Relaxed point defects in ZrV2O7 (Pa-3)

Each is one defect in a periodic cell, named by the atoms that it adds and removes. Nearby atoms may have rearranged, and its site needn't be the most stable one. Unless it was free, the lattice is the bulk crystal's, which may come from another functional.

One O vacancy (O55V16Zr8, charge +2), loosely relaxed in r2SCAN:
79
Lattice="8.9144 8.9144 0 8.9144 0 -8.9144 0 8.9144 -8.9144" pbc="T T T"
O 9.855 8.322 -16.058
O 12.664 12.812 -15.985
V 9.934 7.929 -14.414
V 12.331 12.425 -14.373
O 9.463 6.327 -14.171
O 10.657 12.637 -14.063
O 12.81 10.832 -14.041
O 11.505 8.172 -13.852
O 8.808 9.021 -13.557
Zr 13.358 8.944 -13.312
O 13.21 13.562 -13.348
O 6.231 9.947 -13.007
O 15.974 13.989 -12.917
O 8.383 11.646 -12.618
V 7.836 10.037 -12.537
O 14.196 16.099 -12.538
V 14.42 14.424 -12.383
O 9.916 14.686 -12.016
O 9.663 5.049 -11.608
O 3.721 9.509 -11.525
O 12.526 9.459 -11.469
O 7.967 9.463 -10.917
O 14.203 13.974 -10.762
O 16.946 9.803 -10.565
V 9.959 14.598 -10.164
V 9.883 5.462 -9.987
V 3.498 9.918 -9.893
V 12.296 9.966 -9.872
O 12.552 11.643 -9.776
O 9.433 7.085 -9.697
O 3.961 11.524 -9.662
O 9.43 16.112 -9.739
O 11.534 14.389 -9.642
O 11.487 5.199 -9.511
O 1.857 9.73 -9.484
O 8.955 13.384 -9.422
O 10.715 9.574 -9.33
Zr 8.757 8.968 -9.202
O 8.819 4.417 -9.017
Zr 13.328 13.403 -8.969
Zr 13.367 4.493 -8.94
O 4.535 8.863 -8.91
O 13.472 9.132 -8.866
Zr 8.917 0.149 -8.819
O 6.192 3.495 -8.538
O 6.381 12.706 -8.435
O 13.897 6.384 -8.27
O 16.05 8.151 -8.262
O 8.379 10.802 -8.301
O 7.196 8.137 -8.18
O 5.103 6.25 -8.079
V 8.019 12.458 -8.144
V 7.781 3.473 -7.976
O 8.373 1.888 -7.881
V 14.398 7.961 -7.915
V 5.527 7.879 -7.838
O 3.637 3.894 -7.147
O 8.387 12.947 -6.57
O 7.818 4.121 -6.387
O 14.087 8.272 -6.278
O 5.199 8.359 -6.255
O 9.427 6.381 -5.563
V 3.501 3.408 -5.522
O 3.763 1.727 -5.362
O 1.939 3.749 -4.988
Zr 8.797 4.464 -4.7
O 4.669 4.331 -4.561
O 11.579 7.751 -4.596
Zr 8.944 13.349 -4.569
Zr 4.454 0 -4.455
V 10.031 7.219 -4.257
O 8.996 8.569 -3.919
O 8.466 11.409 -3.896
O 7.198 5.377 -3.796
O 6.335 9.641 -3.834
O 4.966 7.045 -3.703
V 5.511 5.459 -3.485
V 7.93 9.905 -3.336
O 5.223 4.991 -1.892

One O vacancy (O55V16Zr8, charge +1, atomic moments summing to 0.9 μB), loosely relaxed in r2SCAN:
79
Lattice="8.9144 8.9144 0 8.9144 0 -8.9144 0 8.9144 -8.9144" pbc="T T T"
O 9.848 8.342 -16.057
O 12.625 12.826 -15.978
V 9.933 7.95 -14.417
V 12.323 12.421 -14.365
O 9.455 6.353 -14.162
O 12.835 10.833 -14.051
O 10.653 12.593 -14.036
O 11.51 8.187 -13.863
O 8.818 9.052 -13.557
Zr 13.365 8.943 -13.312
O 13.179 13.569 -13.332
O 6.226 9.956 -13.019
O 15.955 13.984 -12.964
O 8.371 11.658 -12.586
V 7.827 10.049 -12.535
O 14.195 16.098 -12.517
V 14.419 14.418 -12.384
O 9.909 14.724 -12.057
O 9.634 5.05 -11.61
O 12.53 9.433 -11.468
O 3.717 9.504 -11.512
O 7.939 9.444 -10.919
O 14.255 13.95 -10.767
O 16.938 9.846 -10.574
V 9.97 14.622 -10.153
V 9.881 5.464 -9.993
V 3.503 9.918 -9.88
V 12.306 9.942 -9.868
O 12.597 11.606 -9.78
O 9.354 16.172 -9.798
O 9.444 7.092 -9.703
O 3.981 11.518 -9.651
O 11.59 14.31 -9.665
O 11.491 5.189 -9.532
O 1.869 9.752 -9.463
O 8.916 13.353 -9.396
O 10.724 9.565 -9.324
Zr 8.755 8.984 -9.2
O 8.827 4.432 -9.001
Zr 13.302 13.411 -8.985
Zr 8.915 0.113 -8.859
Zr 13.378 4.489 -8.928
O 4.549 8.862 -8.903
O 13.477 9.111 -8.854
O 6.204 3.507 -8.51
O 6.36 12.72 -8.413
O 8.38 10.784 -8.307
O 13.886 6.378 -8.248
O 7.21 8.118 -8.177
O 16.042 8.15 -8.232
V 8.023 12.465 -8.166
O 5.121 6.246 -8.073
V 7.792 3.469 -7.963
O 8.376 1.884 -7.904
V 14.397 7.951 -7.888
V 5.541 7.872 -7.835
O 3.64 3.883 -7.144
O 8.42 12.955 -6.57
O 7.851 4.096 -6.358
O 14.087 8.263 -6.252
O 5.214 8.346 -6.248
O 9.407 6.37 -5.607
V 3.507 3.408 -5.52
O 3.758 1.726 -5.349
O 1.956 3.77 -4.968
Zr 8.816 4.495 -4.669
O 4.686 4.328 -4.569
O 11.573 7.771 -4.635
Zr 8.935 13.349 -4.61
Zr 13.347 8.904 -4.443
V 10.014 7.219 -4.292
O 8.969 8.577 -3.943
O 8.472 11.412 -3.918
O 7.187 5.391 -3.795
O 6.328 9.65 -3.835
O 4.954 7.043 -3.698
V 5.507 5.459 -3.48
V 7.93 9.913 -3.345
O 5.219 4.986 -1.89

One Zr vacancy (O56V16Zr7, charge -4), loosely relaxed in r2SCAN:
79
Lattice="8.9144 8.9144 0 8.9144 0 -8.9144 0 8.9144 -8.9144" pbc="T T T"
O 16.013 16.526 -17.083
O 12.491 12.697 -16.079
V 10.02 7.831 -14.456
V 12.287 12.293 -14.457
O 9.487 6.19 -14.269
O 12.701 10.674 -14.249
O 10.663 12.486 -14.055
O 11.558 8.018 -13.677
O 8.825 8.953 -13.639
O 13.302 13.322 -13.433
O 15.935 14.211 -12.949
O 6.277 9.63 -12.651
O 8.281 11.521 -12.638
V 7.947 9.865 -12.453
O 13.809 15.943 -12.518
V 14.337 14.338 -12.407
O 3.542 9.493 -11.649
O 9.838 13.692 -11.578
O 9.608 5.17 -11.54
O 12.673 9.543 -11.512
O 8.391 9.343 -10.885
O 14.219 13.797 -10.808
O 16.504 9.652 -10.747
O 9.664 16.019 -10.208
V 3.374 10.035 -10.01
V 10.014 14.466 -10.036
V 9.859 5.364 -9.872
V 12.465 9.872 -9.857
O 4.17 11.565 -9.831
O 11.518 5.168 -9.554
O 12.653 11.543 -9.616
O 11.651 14.28 -9.493
O 9.357 6.939 -9.425
O 10.887 9.429 -9.362
O 8.946 4.183 -8.987
O 4.188 8.83 -8.895
Zr 8.916 8.912 -8.916
O 13.642 8.997 -8.932
Zr 13.374 13.368 -8.917
O 8.889 13.636 -8.85
O 6.945 8.392 -8.476
O 8.475 10.884 -8.402
O 6.183 3.541 -8.34
O 6.318 12.659 -8.276
O 5.177 6.28 -8.219
O 13.677 6.262 -8.004
V 5.369 7.95 -7.977
V 7.976 12.46 -7.958
V 7.821 3.359 -7.797
V 14.462 7.796 -7.817
O 8.17 1.807 -7.614
O 1.283 8.175 -7.095
O 3.613 4.026 -7.024
O 9.436 8.489 -6.944
O 7.996 4.143 -6.261
O 5.164 8.277 -6.323
O 8.229 12.658 -6.291
O 14.283 8.332 -6.177
V 3.494 3.489 -5.424
V 9.878 7.969 -5.374
O 4.021 1.885 -5.308
O 9.547 6.312 -5.193
O 11.547 8.207 -5.174
O 1.895 3.617 -4.883
Zr 4.456 -0.001 -4.456
Zr 0.001 4.457 -4.457
Zr 8.915 4.458 -4.461
Zr 4.456 8.915 -4.463
O 4.526 4.508 -4.398
O 8.995 8.878 -4.189
O 6.269 9.826 -4.185
O 7.166 5.348 -3.786
O 5.126 7.157 -3.589
O 8.339 11.642 -3.554
V 5.543 5.539 -3.379
V 7.794 10.004 -3.382
O 5.344 5.137 -1.756
O 1.825 1.318 -0.738
Zr 4.462 4.457 -0.003

One Zr vacancy (O56V16Zr7, charge -3, atomic moments summing to 0.8 μB), relaxed in r2SCAN:
79
Lattice="8.9144 8.9144 0 8.9144 0 -8.9144 0 8.9144 -8.9144" pbc="T T T"
O 16.027 16.537 -17.086
O 12.495 12.7 -16.077
V 10.004 7.839 -14.463
V 12.289 12.295 -14.454
O 9.475 6.204 -14.284
O 12.705 10.675 -14.244
O 10.664 12.49 -14.048
O 11.545 8.025 -13.704
O 8.821 8.957 -13.647
O 13.304 13.322 -13.433
O 15.94 14.2 -12.941
O 6.274 9.633 -12.653
O 8.284 11.524 -12.636
V 7.944 9.869 -12.451
O 13.817 15.945 -12.53
V 14.338 14.339 -12.407
O 3.535 9.479 -11.635
O 9.829 13.719 -11.564
O 9.613 5.171 -11.547
O 12.667 9.541 -11.516
O 8.388 9.346 -10.886
O 14.208 13.804 -10.806
O 16.523 9.648 -10.726
O 9.655 16.037 -10.192
V 3.371 10.02 -10.002
V 10.004 14.469 -10.016
V 9.864 5.37 -9.878
V 12.461 9.877 -9.862
O 4.147 11.555 -9.825
O 11.52 5.172 -9.553
O 12.655 11.548 -9.621
O 11.635 14.291 -9.476
O 9.36 6.941 -9.432
O 10.887 9.434 -9.365
O 8.951 4.18 -8.994
O 4.184 8.825 -8.889
Zr 8.916 8.913 -8.916
O 13.647 9.002 -8.939
Zr 13.374 13.368 -8.917
O 8.884 13.642 -8.842
O 6.945 8.389 -8.473
O 6.199 3.531 -8.357
O 8.472 10.883 -8.396
O 6.315 12.654 -8.278
O 5.176 6.275 -8.215
O 13.697 6.272 -8.008
V 5.372 7.946 -7.972
V 7.971 12.456 -7.952
V 7.83 3.356 -7.817
V 14.463 7.811 -7.824
O 8.18 1.79 -7.631
O 1.273 8.178 -7.118
O 3.626 4.019 -7.027
O 9.44 8.485 -6.944
O 8.003 4.115 -6.273
O 5.169 8.28 -6.318
O 8.222 12.658 -6.284
O 14.29 8.347 -6.19
V 3.492 3.489 -5.425
V 9.882 7.963 -5.378
O 4.012 1.883 -5.295
O 9.544 6.308 -5.196
O 11.551 8.201 -5.172
O 1.89 3.63 -4.891
Zr 4.456 -0.001 -4.455
Zr 0.001 4.457 -4.457
Zr 8.915 4.458 -4.46
Zr 4.457 8.915 -4.463
O 4.524 4.508 -4.4
O 9 8.873 -4.183
O 6.281 9.818 -4.155
O 7.164 5.342 -3.791
O 5.12 7.157 -3.594
O 8.353 11.628 -3.542
V 5.54 5.537 -3.382
V 7.813 9.994 -3.377
O 5.339 5.133 -1.758
O 1.81 1.305 -0.734
Zr 4.462 4.458 -0.003

One V vacancy (O56V15Zr8, charge -5), relaxed in r2SCAN:
79
Lattice="8.9144 8.9144 0 8.9144 0 -8.9144 0 8.9144 -8.9144" pbc="T T T"
Zr 8.952 8.955 -17.791
Zr 13.215 13.386 -17.636
O 12.006 13.24 -16.334
O 9.603 8.461 -15.885
O 13.195 10.399 -14.756
V 9.892 8.019 -14.262
O 9.3 6.44 -14.02
O 11.533 8.036 -13.945
Zr 13.379 9.114 -13.534
O 10.407 12.007 -13.486
Zr 9.104 13.216 -13.355
O 13.366 13.349 -13.35
Zr 17.796 13.389 -13.408
Zr 13.332 17.789 -13.355
O 9.034 9.138 -13.182
O 6.282 9.666 -12.948
O 15.982 13.956 -12.817
O 13.93 15.975 -12.793
V 14.293 14.286 -12.447
V 7.794 10.021 -12.261
O 7.975 11.674 -12.296
O 12.418 9.676 -11.681
O 9.668 4.881 -11.54
O 9.851 14.129 -11.518
O 3.811 9.302 -11.39
O 13.981 13.947 -10.747
O 7.839 9.493 -10.637
V 10.017 5.575 -10.031
O 9.495 7.201 -9.996
V 12.27 9.916 -10.039
V 9.86 14.33 -9.867
O 11.668 5.536 -9.838
V 3.57 9.889 -9.809
O 3.887 11.53 -9.78
O 10.626 9.819 -9.573
O 12.891 11.438 -9.631
O 9.441 15.945 -9.486
O 1.947 9.597 -9.372
O 11.413 13.981 -9.257
O 13.213 8.689 -9.163
O 8.68 13.209 -9.152
Zr 8.88 8.88 -8.955
Zr 13.391 13.34 -8.944
O 9.129 4.659 -8.79
O 4.656 9.027 -8.7
O 6.437 3.802 -8.514
O 15.942 8.344 -8.382
O 7.204 7.826 -8.349
O 8.467 1.949 -8.229
O 6.156 12.429 -8.156
O 4.888 6.281 -8.13
O 14.115 6.318 -7.984
V 14.322 7.969 -7.976
O 8.251 10.624 -8.022
V 8.02 3.568 -7.933
V 7.798 12.272 -7.925
V 5.583 7.797 -7.81
O 9.809 8.267 -7.201
O 3.917 3.761 -7.026
O 13.963 8.584 -6.427
O 8.215 12.888 -6.402
O 8.046 3.878 -6.291
O 5.561 8.017 -6.162
V 9.904 7.792 -5.559
V 3.537 3.531 -5.38
O 9.664 6.149 -5.42
O 1.9 3.937 -5.131
O 3.765 1.888 -4.984
O 11.427 8.195 -4.936
O 8.678 8.664 -4.611
O 4.549 4.525 -4.398
O 8.58 11.402 -3.862
O 7.203 5.439 -3.807
O 6.308 9.855 -3.722
O 5.087 7.194 -3.505
V 7.959 9.856 -3.506
V 5.6 5.602 -3.32
O 8.334 9.444 -1.887
O 5.415 5.1 -1.724

One V vacancy (O56V15Zr8, charge -4, atomic moments summing to 1 μB), loosely relaxed in r2SCAN:
79
Lattice="8.9144 8.9144 0 8.9144 0 -8.9144 0 8.9144 -8.9144" pbc="T T T"
Zr 13.36 13.2 -17.638
O 12.92 12.239 -16.126
O 9.587 8.307 -15.944
O 13.139 10.679 -14.717
V 9.91 8.047 -14.294
O 11.549 8.249 -14.02
O 9.492 6.44 -13.921
O 10.251 12.155 -13.95
Zr 13.391 9.242 -13.61
Zr 8.976 13.247 -13.405
Zr 13.343 17.791 -13.379
Zr 8.939 4.514 -13.334
O 8.96 9.156 -13.289
O 13.435 13.44 -13.319
O 6.235 9.764 -12.872
O 16.069 14.079 -12.798
O 14.013 16.051 -12.688
V 14.377 14.354 -12.403
V 7.796 10.024 -12.26
O 8.071 11.669 -12.226
O 12.533 9.749 -11.721
O 9.86 14.063 -11.596
O 3.606 9.28 -11.484
O 9.78 4.859 -11.422
O 7.907 9.413 -10.671
O 14.151 13.931 -10.712
V 12.302 9.928 -10.074
V 9.979 14.439 -9.974
V 3.471 9.884 -9.904
O 3.94 11.497 -9.95
V 9.925 5.409 -9.823
O 9.559 7.071 -9.759
O 10.653 9.706 -9.703
O 9.421 16.027 -9.685
O 12.718 11.505 -9.634
O 11.591 14.307 -9.456
O 1.847 9.714 -9.39
O 11.473 5.137 -9.232
O 13.272 8.746 -9.161
O 9.074 13.261 -9.02
Zr 13.376 13.369 -8.971
Zr 8.889 0.032 -8.87
Zr 8.924 8.879 -8.949
O 8.804 4.535 -8.769
O 4.542 8.932 -8.842
O 6.243 3.5 -8.474
O 6.469 12.589 -8.485
O 7.175 7.951 -8.373
O 15.924 8.124 -8.399
O 5.039 6.235 -8.072
O 8.354 1.821 -7.975
O 13.903 6.243 -7.969
V 14.29 7.88 -7.978
O 8.416 10.683 -8.043
V 5.554 7.834 -7.878
V 8.025 12.342 -7.93
V 7.797 3.429 -7.81
O 3.75 3.873 -7.071
O 9.79 8.355 -7.14
O 14.015 8.523 -6.429
O 8.236 12.919 -6.345
O 7.703 3.921 -6.212
O 5.48 8.202 -6.249
V 9.911 7.819 -5.525
V 3.518 3.525 -5.424
O 9.495 6.203 -5.437
O 3.835 1.877 -5.118
O 1.888 3.825 -5.058
O 11.499 8.059 -4.992
O 4.521 4.558 -4.452
O 8.83 8.766 -4.475
O 6.331 9.867 -3.848
O 7.07 5.496 -3.693
O 8.55 11.479 -3.75
O 4.948 7.277 -3.627
V 7.956 9.921 -3.455
V 5.446 5.679 -3.334
O 8.16 9.55 -1.799
O 5.131 5.177 -1.733

One interstitial O atom (O57V16Zr8, charge -2), loosely relaxed in r2SCAN:
81
Lattice="8.9144 8.9144 0 8.9144 0 -8.9144 0 8.9144 -8.9144" pbc="T T T"
Zr 8.978 8.975 -17.771
Zr 13.376 13.4 -17.782
O 12.554 12.921 -16.056
O 9.737 8.216 -16.014
O 10.85 10.854 -15.949
V 11.774 11.773 -14.983
V 9.982 7.909 -14.366
O 12.889 10.655 -14.223
O 9.458 6.331 -14.059
O 11.62 8.021 -13.98
O 10.658 12.511 -13.851
O 9.051 9.047 -13.371
Zr 13.401 8.959 -13.369
Zr 8.96 13.377 -13.351
Zr 13.405 17.777 -13.368
O 13.37 13.361 -13.309
Zr 17.779 13.378 -13.344
O 6.343 9.727 -12.916
O 16 14.104 -12.854
O 13.898 15.999 -12.642
V 7.919 9.967 -12.364
O 8.284 11.612 -12.443
V 14.318 14.313 -12.413
O 12.492 9.498 -11.573
O 9.733 4.933 -11.501
O 3.792 9.461 -11.497
O 9.745 14.007 -11.531
O 8.042 9.453 -10.749
O 14.144 13.926 -10.713
V 12.319 9.955 -9.958
V 9.959 5.47 -9.918
V 3.471 9.962 -9.914
V 9.914 14.43 -9.907
O 9.47 7.092 -9.791
O 3.868 11.595 -9.767
O 12.757 11.57 -9.744
O 9.446 16.04 -9.71
O 1.82 9.713 -9.626
O 11.597 5.366 -9.534
O 10.701 9.737 -9.493
O 11.521 14.244 -9.417
O 13.387 8.949 -8.978
Zr 13.373 13.407 -8.961
Zr 8.89 8.889 -8.942
O 8.892 13.366 -8.93
O 9.006 4.472 -8.809
O 4.458 9.007 -8.79
O 6.31 3.745 -8.36
O 7.09 8.024 -8.379
O 16.042 8.13 -8.365
O 6.277 12.529 -8.335
O 8.222 1.817 -8.096
O 4.937 6.317 -8.052
O 13.988 6.332 -8.134
O 8.326 10.702 -8.11
V 7.898 3.462 -7.856
V 5.479 7.902 -7.855
V 14.418 7.951 -7.94
V 7.896 12.332 -7.901
O 3.682 3.819 -7.111
O 9.726 8.35 -7.12
O 14.195 8.428 -6.333
O 8.131 12.774 -6.292
O 8.028 3.863 -6.222
O 5.413 8.3 -6.216
V 3.442 3.441 -5.478
V 9.93 7.888 -5.498
O 9.503 6.261 -5.336
O 3.839 1.818 -5.202
O 1.821 3.708 -5.068
O 11.535 8.126 -5.04
O 4.48 4.478 -4.483
O 8.886 8.853 -4.449
O 7.111 5.363 -3.911
O 6.298 9.739 -3.811
O 4.998 7.106 -3.556
O 8.424 11.504 -3.624
V 5.493 5.492 -3.432
V 7.926 9.906 -3.4
O 5.342 4.982 -1.826
O 8.126 9.464 -1.784

One interstitial O atom (O57V16Zr8, charge -1, atomic moments summing to 0.8 μB), loosely relaxed in r2SCAN:
81
Lattice="8.9144 8.9144 0 8.9144 0 -8.9144 0 8.9144 -8.9144" pbc="T T T"
Zr 8.959 8.959 -17.806
O 11.262 11.633 -16.067
O 9.693 8.456 -15.925
O 12.629 13.261 -15.941
V 12.07 12.147 -14.61
V 9.919 7.948 -14.323
O 12.85 10.681 -14.168
O 9.37 6.353 -14.139
O 11.562 8.03 -13.934
O 10.702 12.431 -13.612
O 13.288 13.279 -13.482
Zr 17.771 13.373 -13.403
Zr 13.371 17.753 -13.373
Zr 13.375 8.909 -13.349
Zr 8.916 13.367 -13.317
O 9.009 9.025 -13.247
O 6.293 9.689 -12.871
O 15.921 14.02 -12.866
O 13.874 15.909 -12.69
V 14.254 14.239 -12.493
O 8.208 11.622 -12.422
V 7.856 9.969 -12.296
O 9.693 4.966 -11.559
O 12.476 9.47 -11.56
O 3.754 9.406 -11.488
O 9.683 14.098 -11.527
O 14.034 13.842 -10.827
O 7.956 9.493 -10.672
V 9.984 5.514 -9.985
O 9.503 7.136 -9.859
V 12.296 9.906 -9.937
V 3.497 9.954 -9.91
V 9.883 14.36 -9.87
O 3.862 11.606 -9.807
O 12.864 11.476 -9.687
O 11.637 5.388 -9.633
O 1.875 9.684 -9.512
O 10.658 9.81 -9.499
O 9.49 15.971 -9.521
O 11.482 14.055 -9.413
O 8.807 13.26 -8.996
Zr 13.397 13.356 -8.968
Zr 13.37 4.476 -8.921
O 13.259 8.81 -8.946
Zr 8.89 8.885 -8.92
O 9.052 4.551 -8.838
O 4.55 9.04 -8.818
O 6.381 3.791 -8.387
O 15.997 8.251 -8.385
O 7.122 7.972 -8.308
O 6.2 12.407 -8.339
O 8.359 1.888 -8.176
O 4.914 6.317 -8.154
O 14.126 6.272 -8.174
O 8.302 10.649 -8.004
V 7.978 3.509 -7.891
V 5.488 7.882 -7.866
V 14.401 7.916 -7.937
V 7.827 12.274 -7.904
O 9.793 8.277 -7.158
O 3.769 3.808 -7.087
O 14.157 8.361 -6.32
O 8.06 12.828 -6.327
O 8.137 3.843 -6.239
O 5.325 8.26 -6.223
V 3.443 3.426 -5.471
V 9.936 7.816 -5.533
O 9.556 6.176 -5.372
O 3.806 1.794 -5.186
O 1.811 3.738 -5.127
O 11.514 8.092 -5.008
O 8.832 8.772 -4.538
O 4.456 4.43 -4.418
O 7.095 5.375 -3.959
O 6.281 9.714 -3.829
O 8.439 11.46 -3.74
O 4.971 7.084 -3.548
V 7.931 9.866 -3.479
V 5.489 5.477 -3.425
O 8.206 9.435 -1.863
O 5.409 4.992 -1.809

One interstitial Zr atom (O56V16Zr9, charge +4), loosely relaxed in r2SCAN:
81
Lattice="8.9144 8.9144 0 8.9144 0 -8.9144 0 8.9144 -8.9144" pbc="T T T"
O 9.569 8.421 -15.949
O 12.452 13.138 -15.915
O 13.201 10.804 -14.728
V 10.003 7.967 -14.381
V 12.372 12.422 -14.413
O 11.704 8.2 -14.216
O 9.56 6.344 -14.14
O 10.783 12.33 -13.903
Zr 8.958 13.337 -13.396
Zr 8.966 4.522 -13.346
O 13.317 13.297 -13.256
O 9.137 8.948 -13.191
O 6.393 9.626 -12.936
O 15.971 14.132 -12.834
O 13.925 15.991 -12.616
O 8.334 11.557 -12.512
V 7.94 9.922 -12.314
V 14.38 14.395 -12.306
O 12.372 9.58 -11.762
O 9.784 13.948 -11.561
O 9.641 5.011 -11.497
O 3.861 9.617 -11.466
O 7.94 9.527 -10.639
O 14.182 14.067 -10.646
V 12.188 9.978 -10.097
V 9.873 5.501 -9.912
V 3.578 9.814 -9.854
O 12.76 11.54 -9.882
V 9.853 14.268 -9.911
O 9.62 7.179 -9.81
O 9.329 15.846 -9.588
O 11.502 5.144 -9.513
O 2.012 9.454 -9.459
O 10.571 9.894 -9.548
O 11.441 14.075 -9.377
O 13.175 8.893 -9.124
O 4.153 11.331 -9.078
O 8.72 13.021 -9.116
Zr 8.908 8.841 -8.959
O 8.798 4.629 -8.865
Zr 13.32 4.667 -8.947
Zr 13.334 13.258 -8.914
O 4.798 8.902 -8.83
O 7.207 7.552 -8.471
O 15.881 8.318 -8.47
O 6.244 3.554 -8.336
O 8.49 1.889 -8.22
O 13.986 6.36 -8.182
V 14.28 8.042 -8.037
V 7.883 3.436 -7.901
V 5.668 7.602 -7.857
O 7.537 10.483 -7.914
V 7.83 12.257 -7.868
O 6.09 12.548 -7.856
O 4.901 6.135 -7.801
Zr 5.391 10.556 -7.511
O 3.596 3.72 -7.131
O 9.677 8.42 -7.105
O 14.052 8.496 -6.433
O 5.634 8.651 -6.438
O 8.377 12.716 -6.387
O 8.1 3.833 -6.267
V 3.479 3.469 -5.461
V 9.929 7.884 -5.492
O 9.585 6.223 -5.333
O 3.901 1.872 -5.114
O 11.523 8.182 -4.997
O 1.901 3.758 -4.934
O 4.593 4.545 -4.575
O 8.821 8.819 -4.493
Zr 13.416 8.922 -4.532
Zr 4.508 8.893 -4.427
O 7.16 5.298 -3.861
O 6.253 9.822 -3.866
O 8.419 11.532 -3.781
O 5.091 7.13 -3.681
V 5.543 5.481 -3.462
V 7.919 9.947 -3.48
O 8.229 9.528 -1.867
O 5.265 4.92 -1.846
Zr 8.877 8.888 -0.021

One interstitial Zr atom (O56V16Zr9, charge +3, atomic moments summing to 0.9 μB), loosely relaxed in r2SCAN:
81
Lattice="8.9144 8.9144 0 8.9144 0 -8.9144 0 8.9144 -8.9144" pbc="T T T"
O 9.502 8.406 -15.904
O 12.446 13.213 -15.87
O 13.186 10.836 -14.731
V 9.994 7.953 -14.358
V 12.359 12.428 -14.407
O 11.695 8.191 -14.229
O 9.567 6.327 -14.102
O 10.757 12.323 -13.913
Zr 8.951 13.335 -13.4
Zr 8.974 4.492 -13.343
O 13.285 13.281 -13.207
O 9.17 8.942 -13.147
O 6.432 9.607 -12.985
O 15.967 14.086 -12.871
O 13.945 15.971 -12.658
O 8.337 11.559 -12.494
V 7.947 9.918 -12.306
V 14.386 14.379 -12.321
O 12.365 9.602 -11.79
O 9.782 13.968 -11.58
O 9.611 5 -11.475
O 3.921 9.645 -11.533
O 14.205 14.084 -10.652
O 7.928 9.502 -10.637
V 12.196 9.998 -10.122
V 9.876 5.493 -9.893
V 3.536 9.786 -9.894
O 12.764 11.565 -9.9
V 9.839 14.267 -9.923
O 9.671 7.183 -9.797
O 10.575 9.913 -9.571
O 9.28 15.823 -9.572
O 11.494 5.084 -9.511
O 1.961 9.404 -9.396
O 11.431 14.095 -9.394
O 13.177 8.908 -9.16
O 8.734 12.999 -9.138
Zr 8.923 8.85 -8.952
O 4.191 11.341 -8.962
Zr 13.326 4.6 -8.935
O 4.901 8.936 -8.856
Zr 13.331 13.296 -8.924
Zr 8.902 17.803 -8.924
O 8.779 4.666 -8.832
O 15.867 8.33 -8.451
O 7.26 7.568 -8.419
O 6.23 3.552 -8.345
O 8.488 1.909 -8.227
O 13.968 6.352 -8.234
V 14.264 8.031 -8.052
V 7.865 3.443 -7.897
O 4.898 6.167 -7.852
V 5.684 7.641 -7.878
O 7.588 10.495 -7.926
V 7.854 12.258 -7.864
O 6.136 12.592 -7.816
Zr 5.409 10.558 -7.521
O 3.567 3.76 -7.149
O 9.723 8.446 -7.1
O 13.995 8.473 -6.452
O 5.599 8.668 -6.419
O 8.459 12.709 -6.396
O 8.062 3.825 -6.254
V 3.488 3.468 -5.482
V 9.924 7.885 -5.488
O 9.572 6.22 -5.352
O 3.933 1.871 -5.197
O 1.925 3.734 -4.898
O 11.498 8.182 -4.945
O 4.612 4.542 -4.601
Zr 4.497 0.016 -4.502
O 8.78 8.803 -4.506
Zr 4.505 8.893 -4.46
O 7.155 5.308 -3.847
O 6.232 9.829 -3.844
O 8.419 11.51 -3.762
O 5.067 7.128 -3.672
V 5.531 5.478 -3.46
V 7.9 9.929 -3.469
O 5.241 4.89 -1.86
O 8.203 9.496 -1.861

O in place of one Zr atom (O57V16Zr7, charge +2), loosely relaxed in r2SCAN:
80
Lattice="8.9144 8.9144 0 8.9144 0 -8.9144 0 8.9144 -8.9144" pbc="T T T"
O 8.28 8.965 -17.118
O 16.433 16.77 -17.101
O 9.999 8.59 -16.054
O 12.619 12.865 -16.009
V 9.917 8.004 -14.46
O 9.439 6.37 -14.361
V 12.367 12.364 -14.404
O 12.882 10.764 -14.19
O 10.716 12.48 -14.019
O 11.495 8.224 -13.882
O 8.705 8.99 -13.636
Zr 8.926 13.331 -13.411
O 13.296 13.397 -13.321
Zr 13.229 17.818 -13.237
O 15.977 14.226 -12.928
O 6.163 9.707 -12.65
O 8.245 11.545 -12.577
O 13.878 16.001 -12.466
V 7.829 9.912 -12.394
V 14.39 14.386 -12.346
O 9.784 13.931 -11.684
O 9.661 5.111 -11.544
O 3.356 9.45 -11.528
O 12.643 9.462 -11.477
O 8.3 9.352 -10.86
O 14.31 13.854 -10.736
O 16.919 9.932 -10.593
V 10.008 14.5 -10.06
O 9.716 16.09 -10.043
V 9.877 5.334 -9.879
V 12.435 9.88 -9.855
V 3.21 10.014 -9.902
O 3.966 11.564 -9.757
O 12.738 11.528 -9.645
O 11.523 5.241 -9.491
O 11.638 14.224 -9.526
O 9.284 6.855 -9.419
O 10.878 9.444 -9.356
O 9.017 3.961 -9.01
Zr 4.485 13.339 -8.956
O 8.866 13.628 -8.978
Zr 4.459 4.502 -8.933
Zr 8.87 8.892 -8.901
O 13.685 8.995 -8.861
O 4.067 8.864 -8.811
O 6.892 8.402 -8.5
O 6.391 3.497 -8.407
O 8.503 10.862 -8.354
O 6.323 12.597 -8.382
O 5.106 6.305 -8.16
O 14.077 6.369 -8.062
V 7.932 3.079 -7.995
V 5.329 7.986 -7.957
V 7.979 12.455 -8.026
V 14.515 7.938 -7.783
O 7.588 1.084 -7.694
O 3.802 3.905 -7.059
O 9.444 8.492 -6.938
O 8.184 3.589 -6.44
O 8.198 12.806 -6.374
O 5.225 8.362 -6.3
O 14.241 8.352 -6.202
V 3.47 3.431 -5.463
O 9.419 6.243 -5.356
V 9.847 7.891 -5.394
O 3.83 1.783 -5.248
O 1.855 3.755 -5.07
O 11.525 8.041 -5.131
Zr 0.013 4.556 -4.545
O 4.467 4.381 -4.358
Zr 4.509 8.942 -4.449
O 8.997 8.773 -4.13
O 7.094 5.248 -3.985
O 6.318 9.724 -3.791
O 8.42 11.588 -3.79
O 5.025 7.08 -3.709
V 5.499 5.472 -3.446
V 7.958 10.006 -3.329
O 5.354 5.121 -1.789
O 1.641 1.321 -0.591
